Relaxed surfaces of BaMg5Cu2 (Immm)

Miller indices refer to the conventional cell with roughly a = 4.4 Å, b = 8.1 Å, c = 10.6 Å. A slab's termination, or an adsorbate's site, needn't be the most stable one. Unless it was free, the lattice is the bulk crystal's, which may come from another functional.

A (103) slab (4 Ba, 8 Cu and 20 Mg atoms), relaxed in r2SCAN:
32
Lattice="8.1672 0 0 -4.0836 8.4261 0 0 0 25.5321" pbc="T T F"
Cu 4.084 1.602 8.404
Ba 0 6.619 8.536
Mg 2.569 3.83 8.708
Mg 5.598 3.83 8.708
Mg 4.084 6.718 8.667
Mg 1.49 1.045 8.762
Mg 6.677 1.045 8.762
Cu 0 3.271 9.373
Cu 4.084 5.026 10.621
Mg -1.491 4.435 11.392
Mg 1.491 4.435 11.392
Mg -2.558 7.279 11.354
Mg 2.558 7.279 11.354
Ba 4.084 1.595 11.483
Mg 0 1.662 11.463
Cu 0 6.652 12.078
Cu 4.084 8.375 13.454
Ba 4.084 5.007 14.049
Mg 1.491 2.166 14.14
Mg 6.676 2.166 14.14
Mg 0 4.94 14.069
Mg -1.526 7.748 14.178
Mg 1.526 7.748 14.178
Cu 4.084 1.575 14.911
Cu 0 3.331 16.16
Mg 2.569 2.772 16.824
Mg 5.598 2.772 16.824
Mg -1.49 5.556 16.77
Mg 1.49 5.556 16.77
Mg 0 8.309 16.865
Ba 4.084 8.408 16.996
Cu 4.084 4.999 17.128

A (001) slab (3 Ba, 6 Cu and 15 Mg atoms), relaxed in r2SCAN with the first 8 atoms held:
24
Lattice="4.3383 0 0 0 8.1672 0 0 0 30.1013" pbc="T T F"
Mg 2.169 0 13.253
Ba 2.169 4.084 13.253
Mg 0 1.507 15.01
Mg 0 6.66 15.01
Cu 2.169 0 15.873
Cu 0 4.084 15.985
Mg 2.169 2.576 16.849
Mg 2.169 5.591 16.849
Mg 0 4.084 8.005
Ba 0 0 8.101
Mg 2.169 2.577 9.739
Mg 2.169 5.591 9.739
Cu 2.169 0 10.588
Cu 0 4.084 10.57
Mg 0 1.495 11.536
Mg 0 6.672 11.536
Mg 0 4.084 18.575
Ba 0 0 18.664
Mg 2.169 2.606 20.356
Mg 2.169 5.561 20.356
Cu 0 4.084 21.124
Cu 2.169 0 21.312
Mg 0 1.525 22.092
Mg 0 6.642 22.092

A (121) slab (4 Ba, 8 Cu and 20 Mg atoms), relaxed in r2SCAN:
32
Lattice="7.0734 0 0 -0.3026 9.3586 0 0 0 26.0854" pbc="T T F"
Mg 4.911 6.687 8.095
Cu 4.026 9.181 8.382
Ba 5.717 2.942 8.641
Mg 2.19 1.428 8.729
Mg 1.95 7.653 8.65
Mg 2.213 4.571 8.881
Cu 0.039 6.095 9.529
Mg 6.349 8.817 9.625
Mg 3.901 0.209 10.891
Cu 3.045 2.866 10.874
Mg 0.788 4.415 11.534
Mg 1.027 1.306 11.63
Ba 4.414 5.947 11.592
Mg 0.954 7.477 11.716
Cu 5.831 9.065 12.333
Mg 5.257 2.375 12.438
Mg 2.54 3.134 13.647
Cu 1.664 5.803 13.753
Mg 6.541 7.392 14.369
Mg 6.77 4.203 14.455
Ba 3.081 8.921 14.493
Mg 7.009 1.095 14.552
Cu 4.753 2.644 15.211
Mg 3.896 5.301 15.194
Mg 1.146 6.051 16.461
Cu 0.382 8.773 16.557
Mg 5.584 0.938 17.204
Ba 2.08 2.568 17.444
Mg 5.608 4.082 17.357
Mg 5.545 7.215 17.435
Cu 3.468 5.687 17.703
Mg 2.584 8.182 17.99

A (100) slab (5 Ba, 10 Cu and 25 Mg atoms), relaxed in r2SCAN:
40
Lattice="8.1672 0 0 0 10.7054 0 0 0 24.4767" pbc="T T F"
Ba 4.084 5.353 7.78
Mg 0 5.353 7.934
Mg 2.515 1.699 8.015
Mg 5.652 1.699 8.015
Mg 2.515 9.006 8.015
Mg 5.652 9.006 8.015
Cu 0 2.722 8.13
Cu 0 7.984 8.13
Cu 4.084 2.669 10.008
Cu 4.084 8.036 10.008
Ba 0 0 10.105
Mg 1.539 3.655 10.099
Mg 6.628 3.655 10.099
Mg 1.539 7.05 10.099
Mg 6.628 7.05 10.099
Mg 4.084 0 10.167
Mg 2.58 1.778 12.238
Mg 5.588 1.778 12.238
Cu 0 2.759 12.238
Mg 0 5.353 12.238
Ba 4.084 5.353 12.238
Cu 0 7.946 12.238
Mg 2.58 8.927 12.238
Mg 5.588 8.927 12.238
Mg 4.084 0 14.309
Ba 0 0 14.371
Mg 1.539 3.655 14.378
Mg 6.628 3.655 14.378
Mg 1.539 7.05 14.378
Mg 6.628 7.05 14.378
Cu 4.084 2.669 14.468
Cu 4.084 8.036 14.468
Cu 0 2.722 16.347
Cu 0 7.984 16.347
Mg 2.515 1.699 16.462
Mg 5.652 1.699 16.462
Mg 0 5.353 16.543
Mg 2.515 9.006 16.462
Mg 5.652 9.006 16.462
Ba 4.084 5.353 16.697
